Relaxed structures: P63mc BeO(0001)A on P-3m1 BaMg2Sb2(0001)

12 cells of BeO(0001)A on 4 of BaMg2Sb2(0001), with [01-10] along [11-20]; the film is strained by +2.5% and +2.5% in the plane and −0.8% along its normal. The learned potential PET-MAD placed the film on the substrate, for up to three pairs of terminations. DFT then relaxed up to 6 Å on each side of the interface, with the rest of the substrate held and the rest of the film rigid, and the same atoms of each slab alone.

The strained slab of P63mc BeO(0001)A alone (108 Be and 108 O atoms), relaxed in r2SCAN+rVV10:
216
Lattice="9.5518 0 0 -4.7759 8.2721 0 0 0 33.6" pbc="T T F"
O 7.047 0.971 7.294
O 4.533 2.409 7.287
O -2.527 6.855 7.466
Be 5.888 1.863 7.645
Be 4.368 3.558 8.333
Be 8.123 1.333 8.375
Be -1.264 6.88 8.396
Be -3.168 5.707 8.486
Be -3.105 8.067 8.482
Be 3.981 1.441 8.591
Be 1.65 8.262 8.559
O 0.939 1.298 8.938
Be 1.612 2.685 8.902
Be -0.794 4.084 8.922
O 5.549 4.342 8.944
Be 1.584 5.539 8.861
O 0.801 6.878 8.915
O 0.824 4.117 9.022
Be 3.942 6.879 9.009
O 3.218 0.056 9.084
O 5.504 1.22 9.149
O -1.433 2.721 9.07
O -1.541 5.443 9.137
O 3.101 5.593 9.069
O 3.164 2.772 9.166
O 5.471 6.928 9.209
O 3.175 8.221 9.205
Be 0.772 1.284 10.607
Be 5.599 4.165 10.561
Be 0.751 6.933 10.646
Be 3.197 0.026 10.704
Be 5.572 1.379 10.713
Be 7.94 2.692 10.665
Be -1.592 5.521 10.747
Be 3.189 5.458 10.706
Be 3.212 2.768 10.77
Be 0.793 4.115 10.789
Be -3.968 6.883 10.79
Be 3.165 8.271 10.8
O 8.763 1.348 11.249
O 1.573 2.742 11.216
O 6.37 2.756 11.206
O -0.785 4.118 11.236
O 3.988 4.135 11.242
O 1.567 5.5 11.21
O -0.794 6.9 11.233
O 3.975 1.385 11.273
O -3.169 5.51 11.253
O 3.961 6.862 11.272
O 1.575 8.248 11.263
O -3.178 8.264 11.253
Be 3.975 1.367 12.88
Be 8.751 1.367 12.88
Be 1.587 2.746 12.88
Be 6.362 2.746 12.88
Be -0.801 4.125 12.88
Be 3.975 4.125 12.88
Be 1.587 5.503 12.88
Be 6.362 5.503 12.88
Be -0.801 6.882 12.88
Be 3.975 6.882 12.88
Be -3.189 8.261 12.88
Be 1.587 8.261 12.88
O 0.79 1.367 13.396
O 5.566 1.367 13.396
O 3.178 2.746 13.396
O 7.954 2.746 13.396
O 0.79 4.125 13.396
O 5.566 4.125 13.396
O -1.597 5.503 13.396
O 3.179 5.503 13.396
O 0.791 6.882 13.396
O 5.566 6.882 13.396
O -1.597 8.261 13.396
O 3.178 8.261 13.396
Be 0.792 1.368 15.047
Be 5.568 1.368 15.047
Be 3.18 2.747 15.047
Be 7.956 2.747 15.047
Be 0.792 4.126 15.047
Be 5.568 4.126 15.047
Be -1.596 5.504 15.047
Be 3.18 5.504 15.047
Be 0.792 6.883 15.047
Be 5.568 6.883 15.047
Be -1.596 8.262 15.047
Be 3.18 8.262 15.047
O 3.976 1.368 15.563
O 8.752 1.368 15.563
O 1.588 2.747 15.563
O 6.364 2.747 15.563
O -0.8 4.125 15.563
O 3.976 4.125 15.563
O 1.589 5.504 15.563
O 6.364 5.504 15.563
O -0.8 6.883 15.563
O 3.976 6.883 15.563
O -3.187 8.261 15.563
O 1.589 8.261 15.563
Be 3.975 1.367 17.213
Be 8.751 1.367 17.213
Be 1.587 2.746 17.213
Be 6.362 2.746 17.213
Be -0.801 4.125 17.213
Be 3.975 4.125 17.213
Be 1.587 5.503 17.213
Be 6.362 5.503 17.213
Be -0.801 6.882 17.213
Be 3.975 6.882 17.213
Be -3.189 8.261 17.213
Be 1.587 8.261 17.213
O 0.79 1.367 17.729
O 5.566 1.367 17.729
O 3.178 2.746 17.729
O 7.954 2.746 17.729
O 0.79 4.125 17.729
O 5.566 4.125 17.729
O -1.597 5.503 17.729
O 3.179 5.503 17.729
O 0.791 6.882 17.729
O 5.566 6.882 17.729
O -1.597 8.261 17.729
O 3.178 8.261 17.729
Be 0.792 1.368 19.38
Be 5.568 1.368 19.38
Be 3.18 2.747 19.38
Be 7.956 2.747 19.38
Be 0.792 4.126 19.38
Be 5.568 4.126 19.38
Be -1.596 5.504 19.38
Be 3.18 5.504 19.38
Be 0.792 6.883 19.38
Be 5.568 6.883 19.38
Be -1.596 8.262 19.38
Be 3.18 8.262 19.38
O 3.976 1.368 19.896
O 8.752 1.368 19.896
O 1.588 2.747 19.896
O 6.364 2.747 19.896
O -0.8 4.125 19.896
O 3.976 4.125 19.896
O 1.589 5.504 19.896
O 6.364 5.504 19.896
O -0.8 6.883 19.896
O 3.976 6.883 19.896
O -3.187 8.261 19.896
O 1.589 8.261 19.896
Be 3.975 1.367 21.546
Be 8.751 1.367 21.546
Be 1.587 2.746 21.546
Be 6.362 2.746 21.546
Be -0.801 4.125 21.546
Be 3.975 4.125 21.546
Be 1.587 5.503 21.546
Be 6.362 5.503 21.546
Be -0.801 6.882 21.546
Be 3.975 6.882 21.546
Be -3.189 8.261 21.546
Be 1.587 8.261 21.546
O 0.79 1.367 22.062
O 5.566 1.367 22.062
O 3.178 2.746 22.062
O 7.954 2.746 22.062
O 0.79 4.125 22.062
O 5.566 4.125 22.062
O -1.597 5.503 22.062
O 3.179 5.503 22.062
O 0.791 6.882 22.062
O 5.566 6.882 22.062
O -1.597 8.261 22.062
O 3.178 8.261 22.062
Be 3.197 0.022 23.696
Be 0.791 1.368 23.698
Be 5.528 1.368 23.697
Be 3.198 2.715 23.696
Be -1.579 2.779 23.696
Be 0.752 4.126 23.697
Be 5.567 4.126 23.698
Be -1.578 5.472 23.696
Be 3.197 5.537 23.696
Be 0.791 6.883 23.698
Be 5.528 6.883 23.697
Be 3.198 8.23 23.696
O 1.576 0.008 24.237
O -0.78 1.369 24.238
O 3.973 1.368 24.186
O 1.576 2.728 24.236
O 6.351 2.765 24.237
O -0.803 4.125 24.186
O 3.996 4.126 24.238
O 1.576 5.523 24.237
O 6.352 5.485 24.236
O -0.78 6.883 24.238
O 3.973 6.882 24.186
O 1.576 8.243 24.236
Be 6.515 0.251 25.806
Be 8.447 1.37 25.809
Be 6.512 2.487 25.809
Be 1.739 3.008 25.806
Be 3.672 4.127 25.809
Be 1.736 5.244 25.809
Be -3.037 5.766 25.806
Be -1.104 6.885 25.809
Be -3.04 8.001 25.809
Be 3.974 1.369 25.917
Be -0.802 4.126 25.917
Be 3.974 6.883 25.917
O 5.572 1.368 26.302
O 7.95 2.743 26.304
O 3.178 2.752 26.301
O 0.796 4.126 26.302
O -1.598 5.51 26.301
O 3.175 5.501 26.304
O 5.572 6.883 26.302
O -1.601 8.258 26.304
O 3.178 8.267 26.301
